Relaxed structures: I41/a SrMoO4(001) on R-3m LiCoO2(10-14)

1 cell of SrMoO4(001) on 2 of LiCoO2(10-14), with [010] along [1-210]; the film is strained by +4.6% and +4.0% in the plane and −3.7% along its normal. The learned potential PET-MAD placed the film on the substrate, for up to three pairs of terminations. DFT then relaxed up to 6 Å on each side of the interface, with the rest of the substrate held and the rest of the film rigid, and the same atoms of each slab alone.

The interface (18 Co, 18 Li, 7 Mo, 64 O and 7 Sr atoms), relaxed in r2SCAN+rVV10:
114
Lattice="5.6061 0 0 0 5.641 0 0 0 50.4" pbc="T T F"
Li 0.001 0.209 6.672
Li 2.804 0.209 6.672
O 1.403 1.705 6.673
O 4.207 1.705 6.673
Co 0.001 2.945 6.777
Co 2.804 2.945 6.777
O 1.403 4.269 6.791
O 4.206 4.269 6.791
O 0 3.083 8.603
O 2.803 3.083 8.603
Li 1.399 1.497 8.68
Li 4.202 1.497 8.68
Co 1.402 4.366 8.71
Co 4.205 4.366 8.71
O 0.001 0.011 8.806
O 2.804 0.011 8.806
O 1.401 4.445 10.637
O 4.205 4.445 10.637
Co 0 0.104 10.714
Co 2.803 0.104 10.714
Li 0 2.925 10.714
Li 2.803 2.925 10.714
O 1.401 1.405 10.791
O 4.205 1.405 10.791
O 0 0.197 12.625
O 2.803 0.197 12.625
Co 1.401 1.497 12.702
Co 4.205 1.497 12.702
Li 1.401 4.318 12.702
Li 4.205 4.318 12.702
O 0 2.798 12.779
O 2.803 2.798 12.779
O 1.401 1.59 14.613
O 4.205 1.59 14.613
Li 0 0.07 14.69
Li 2.803 0.07 14.69
Co 0 2.89 14.69
Co 2.803 2.89 14.69
O 1.401 4.191 14.767
O 4.205 4.191 14.767
O 0 2.983 16.601
O 2.803 2.983 16.601
Li 1.401 1.462 16.678
Li 4.205 1.462 16.678
Co 1.401 4.283 16.678
Co 4.205 4.283 16.678
O 0 5.584 16.755
O 2.803 5.584 16.755
Li 2.807 2.847 18.632
O 1.402 4.376 18.589
O 4.204 4.376 18.591
Co 2.804 0.036 18.667
Co 5.606 0.034 18.666
O 1.399 1.335 18.726
Li 5.602 2.853 18.667
O 4.207 1.335 18.752
O 0.003 0.132 20.574
O 2.802 0.129 20.567
Co 1.402 1.433 20.641
Co 4.207 1.418 20.682
Li 4.205 4.248 20.697
Li 1.399 4.253 20.687
O 2.825 2.702 20.759
O 5.583 2.735 20.805
O 1.421 1.509 22.492
O 4.213 1.477 22.594
Co 2.809 2.819 22.596
Li 0.024 5.528 22.572
Co 0.043 2.771 22.724
O 1.428 4.05 22.669
Li 2.723 5.604 22.776
O 4.197 4.054 22.956
O 0.297 2.549 24.644
O 2.077 0.244 24.788
Sr 4.049 4.254 25.552
Mo 1.209 1.438 25.709
O 5.526 0.565 26.607
O 2.511 2.344 26.56
O 5.576 3.432 27.445
O 2.501 5.065 27.497
Mo 1.224 4.244 28.431
Sr 4.01 1.433 28.453
O 1.988 2.967 29.407
O 0.438 5.501 29.412
O 4.804 2.973 30.331
O 3.23 5.512 30.333
Sr 1.212 1.42 31.306
Mo 4.015 4.24 31.305
O 2.75 3.45 32.281
O 5.28 5.028 32.281
O 2.75 0.63 33.199
O 5.28 2.207 33.197
Mo 4.016 1.42 34.174
Sr 1.215 4.241 34.172
O 4.806 0.153 35.149
O 3.23 2.69 35.148
O 2.001 0.152 36.06
O 0.427 2.691 36.061
Mo 1.212 1.42 37.033
Sr 4.016 4.241 37.035
O 5.553 0.63 38.009
O 2.477 2.207 38.009
O 5.545 3.471 38.94
O 2.482 5.007 38.936
Sr 4.016 1.42 39.918
Mo 1.212 4.24 39.913
O 2.015 2.954 40.857
O 0.409 5.524 40.861
O 4.892 2.92 41.824
O 3.138 5.553 41.815
Sr 1.21 1.418 42.697
Mo 4.011 4.237 42.711
O 2.835 3.381 43.684
O 5.179 5.096 43.689

The strained slab of I41/a SrMoO4(001) alone (7 Mo, 28 O and 7 Sr atoms), relaxed in r2SCAN+rVV10:
42
Lattice="5.6061 0 0 0 5.641 0 0 0 33.6" pbc="T T F"
O 2.072 0.234 7.283
O 0.359 2.582 7.282
Mo 1.214 1.407 8.257
Sr 4.017 4.226 8.272
O 5.508 0.527 9.151
O 2.526 2.285 9.152
O 5.54 3.425 10.115
O 2.498 5.028 10.115
Sr 4.018 1.407 11.052
Mo 1.216 4.226 11.064
O 1.985 2.952 12.036
O 0.45 5.502 12.035
O 4.808 2.958 12.96
O 3.235 5.497 12.961
Sr 1.217 1.406 13.934
Mo 4.019 4.226 13.933
O 2.754 3.436 14.909
O 5.285 5.013 14.909
O 2.754 0.616 15.827
O 5.284 2.192 15.825
Mo 4.02 1.405 16.803
Sr 1.219 4.226 16.8
O 4.81 0.139 17.777
O 3.234 2.676 17.776
O 2.005 0.138 18.688
O 0.431 2.677 18.69
Mo 1.216 1.405 19.662
Sr 4.02 4.227 19.663
O 5.557 0.615 20.638
O 2.482 2.193 20.638
O 5.55 3.457 21.569
O 2.486 4.993 21.564
Sr 4.02 1.405 22.547
Mo 1.216 4.226 22.542
O 2.019 2.939 23.486
O 0.414 5.51 23.489
O 3.142 5.539 24.443
O 4.896 2.906 24.452
Sr 1.214 1.404 25.325
Mo 4.015 4.223 25.339
O 2.839 3.367 26.313
O 5.183 5.082 26.318
